Relaxed surfaces of AgCuAl2O4 (P-6m2)

Miller indices refer to the conventional cell with roughly a = 2.9 Å, c = 11.8 Å. A slab's termination, or an adsorbate's site, needn't be the most stable one. Unless it was free, the lattice is the bulk crystal's, which may come from another functional.

A (10-10) slab (5 Ag, 10 Al, 5 Cu and 20 O atoms), relaxed in r2SCAN with the first 14 atoms held:
40
Lattice="2.864 0 0 0 11.7754 0 0 0 25.9747" pbc="T T F"
Ag 0 0 11.334
O 0 2.112 11.334
O 0 9.663 11.334
O 1.432 4.028 12.161
Cu 1.432 5.888 12.161
O 1.432 7.747 12.161
Al 0 3.069 12.987
Al 0 8.707 12.987
Ag 1.432 0 13.814
O 1.432 2.112 13.814
O 1.432 9.663 13.814
O 0 4.028 14.641
Cu 0 5.888 14.641
O 0 7.747 14.641
O 1.432 4.031 7.239
Cu 1.432 5.888 7.226
O 1.432 7.744 7.239
Al 0 3.292 8.069
Al 0 8.484 8.069
Ag 1.432 0 8.763
O 1.432 2.13 8.766
O 1.432 9.645 8.766
O 0 4.033 9.75
Cu 0 5.888 9.755
O 0 7.743 9.75
Al 1.432 3.043 10.514
Al 1.432 8.733 10.514
Al 1.432 3.083 15.462
Al 1.432 8.692 15.462
O 0 2.104 16.238
O 0 9.671 16.238
Ag 0 0 16.339
Cu 1.432 5.888 17.083
O 1.432 4.018 17.196
O 1.432 7.758 17.196
Al 0 2.86 17.911
Al 0 8.915 17.911
O 1.432 2.12 18.745
O 1.432 9.656 18.745
Ag 1.432 0 18.929

A (11-20) slab (8 Ag, 16 Al, 8 Cu and 32 O atoms), relaxed in r2SCAN:
64
Lattice="4.9606 0 0 0 11.7754 0 0 0 24.424" pbc="T T F"
Ag 4.823 0 7.057
O 4.763 2.139 7.143
O 4.763 9.637 7.143
O 1.852 4.024 7.174
Cu 1.858 5.888 7.244
O 1.852 7.751 7.174
Al 3.31 3.079 7.449
Al 3.31 8.696 7.449
Al 0.827 3.068 8.505
Al 0.827 8.708 8.505
Ag 2.416 0 8.561
O 2.42 2.081 8.659
O 4.191 4.05 8.685
Cu 4.166 5.888 8.741
O 4.191 7.725 8.685
O 2.42 9.694 8.659
Ag 4.924 0 10.014
O 4.945 2.113 10.039
O 1.67 4.02 10.044
Cu 1.675 5.888 10.047
O 1.67 7.755 10.044
O 4.945 9.663 10.039
Al 3.306 3.061 10.13
Al 3.306 8.715 10.13
Ag 2.458 0 11.494
O 2.475 2.108 11.514
Al 0.826 3.064 11.46
O 4.138 4.027 11.516
Cu 4.138 5.888 11.521
O 4.138 7.748 11.516
Al 0.826 8.711 11.46
O 2.475 9.667 11.514
Ag 4.938 0 12.93
O 4.955 2.108 12.91
O 1.657 4.027 12.908
Cu 1.657 5.888 12.903
O 1.657 7.748 12.908
O 4.955 9.667 12.91
Al 3.306 3.064 12.964
Al 3.306 8.711 12.964
Al 0.826 3.061 14.294
Al 0.826 8.715 14.294
Ag 2.444 0 14.41
O 2.465 2.113 14.385
O 4.15 4.02 14.38
Cu 4.155 5.888 14.377
O 4.15 7.755 14.38
O 2.465 9.663 14.385
O 1.71 4.05 15.739
Cu 1.686 5.888 15.683
O 1.71 7.725 15.739
O 4.901 2.081 15.765
O 4.901 9.694 15.765
Ag 4.897 0 15.863
Al 3.307 3.068 15.919
Al 3.307 8.708 15.919
Al 0.83 3.079 16.975
Al 0.83 8.696 16.975
Cu 4.339 5.888 17.18
O 2.283 2.139 17.281
O 4.333 4.024 17.25
O 4.333 7.751 17.25
O 2.283 9.637 17.281
Ag 2.343 0 17.367

A (20-21) slab (9 Ag, 18 Al, 9 Cu and 36 O atoms), relaxed in r2SCAN with the first 29 atoms held:
72
Lattice="2.864 0 0 1.432 23.6811 0 0 0 26.5013" pbc="T T F"
Al 1.432 8.226 10.979
O 2.864 1.581 11.11
Cu 2.864 17.22 11.095
O 2.864 19.069 11.289
Al 1.432 14.329 11.622
O 2.864 9.091 11.901
O 1.432 3.4 12.133
Ag 2.864 11.191 12.122
Al 1.432 19.937 12.212
Cu 1.432 5.249 12.328
O 2.864 13.291 12.344
O 1.432 7.098 12.523
Al 2.864 2.359 12.855
O 2.864 20.801 13.135
Al 2.864 7.966 13.446
O 1.432 15.111 13.367
Ag 2.864 22.902 13.356
O 1.432 1.321 13.577
Cu 1.432 16.96 13.561
O 1.432 18.809 13.756
Al 2.864 14.07 14.088
O 1.432 8.831 14.368
O 2.864 3.14 14.6
Ag 1.432 10.931 14.589
Al 2.864 19.677 14.679
Cu 2.864 4.989 14.795
O 1.432 13.032 14.81
O 2.864 6.839 14.989
Al 1.432 2.099 15.322
O 1.432 4.008 7.249
Cu 1.432 5.833 7.389
O 1.432 7.665 7.603
Al 2.864 3.152 8.007
Ag 2.864 23.409 8.291
Al 2.864 8.309 8.521
O 1.432 15.656 8.467
O 1.432 1.972 8.557
Cu 1.432 17.503 8.625
O 1.432 19.343 8.817
Al 2.864 14.812 9.209
O 1.432 9.359 9.34
Ag 1.432 11.476 9.576
Al 2.864 20.019 9.72
O 2.864 3.701 9.767
O 1.432 13.601 9.774
Cu 2.864 5.52 9.966
O 2.864 7.358 10.098
Al 1.432 2.6 10.386
O 1.432 21.035 10.582
Ag 1.432 23.147 10.769
O 2.864 15.379 10.958
O 1.432 20.561 15.545
Al 1.432 7.717 15.945
O 2.864 14.864 15.898
Ag 1.432 22.638 15.872
O 2.864 1.054 15.988
Cu 2.864 16.72 15.986
O 2.864 18.563 16.297
Al 1.432 13.641 16.535
O 2.864 8.616 16.807
O 1.432 2.853 17.135
Al 1.432 19.636 17.136
Cu 1.432 4.727 17.153
Ag 2.864 10.719 17.235
O 2.864 12.849 17.293
O 1.432 6.523 17.418
Al 2.864 1.633 17.735
O 2.864 20.285 18.037
Al 2.864 7.665 18.43
O 1.432 0.808 18.478
Ag 2.864 22.368 18.454
O 1.432 8.119 19.283

A (21-30) slab (11 Ag, 22 Al, 11 Cu and 44 O atoms), relaxed in r2SCAN with the first 34 atoms held:
88
Lattice="7.5774 0 0 0 11.7754 0 0 0 24.3996" pbc="T T F"
Al 2.706 3.069 10.325
Al 2.706 8.707 10.325
Ag 4.33 0 10.637
O 4.33 2.112 10.637
O 4.33 9.663 10.637
O 5.954 4.028 10.95
Cu 5.954 5.888 10.95
O 5.954 7.747 10.95
Al 0 3.069 11.262
Al 0 8.707 11.262
Ag 1.624 0 11.575
O 1.624 2.112 11.575
O 1.624 9.663 11.575
O 3.247 4.028 11.887
Cu 3.247 5.888 11.887
O 3.247 7.747 11.887
Al 4.871 3.069 12.2
Al 4.871 8.707 12.2
Ag 6.495 0 12.512
O 6.495 2.112 12.512
O 6.495 9.663 12.512
O 0.541 4.028 12.825
Cu 0.541 5.888 12.825
O 0.541 7.747 12.825
Al 2.165 3.069 13.137
Al 2.165 8.707 13.137
Ag 3.789 0 13.45
O 3.789 2.112 13.45
O 3.789 9.663 13.45
O 5.412 4.028 13.762
Cu 5.412 5.888 13.762
O 5.412 7.747 13.762
Al 7.036 3.069 14.075
Al 7.036 8.707 14.075
O 1.747 3.997 7.196
Cu 1.717 5.888 7.241
O 1.747 7.779 7.196
Ag 4.721 0 7.666
O 4.639 2.117 7.72
Al 3.166 3.064 7.73
Al 3.166 8.712 7.73
O 4.639 9.658 7.72
O 6.559 4.062 8.158
Cu 6.569 5.888 8.186
O 6.559 7.713 8.158
Al 0.552 3.31 8.492
Al 0.552 8.465 8.492
Ag 2.1 0 8.737
O 2.036 2.112 8.759
O 2.036 9.663 8.759
O 3.8 4.041 9.107
O 3.8 7.734 9.107
Cu 3.792 5.888 9.166
Al 5.446 3.055 9.258
Al 5.446 8.721 9.258
Ag 7.001 0 9.587
O 7.046 2.121 9.606
O 7.046 9.654 9.606
O 1.119 4.05 10.068
Cu 1.109 5.888 10.096
O 1.119 7.725 10.068
O 1.048 2.085 14.346
O 1.048 9.691 14.346
Ag 1.078 0 14.407
Cu 2.702 5.888 14.726
O 2.699 4.019 14.79
O 2.699 7.757 14.79
Al 4.298 3.072 15.14
Al 4.298 8.704 15.14
O 5.947 2.099 15.312
O 5.947 9.677 15.312
Ag 5.933 0 15.383
Cu 0.075 5.888 15.479
O 0.127 4.039 15.608
O 0.127 7.736 15.608
Al 1.616 2.837 15.916
Al 1.616 8.939 15.916
O 3.182 2.069 16.252
O 3.182 9.707 16.252
Ag 3.224 0 16.373
Cu 5.121 5.888 16.587
Al 6.586 3.105 16.666
O 5.102 4.036 16.657
O 5.102 7.739 16.657
Al 6.586 8.67 16.666
O 0.424 2.194 17.23
O 0.424 9.582 17.23
Ag 0.481 0 17.336
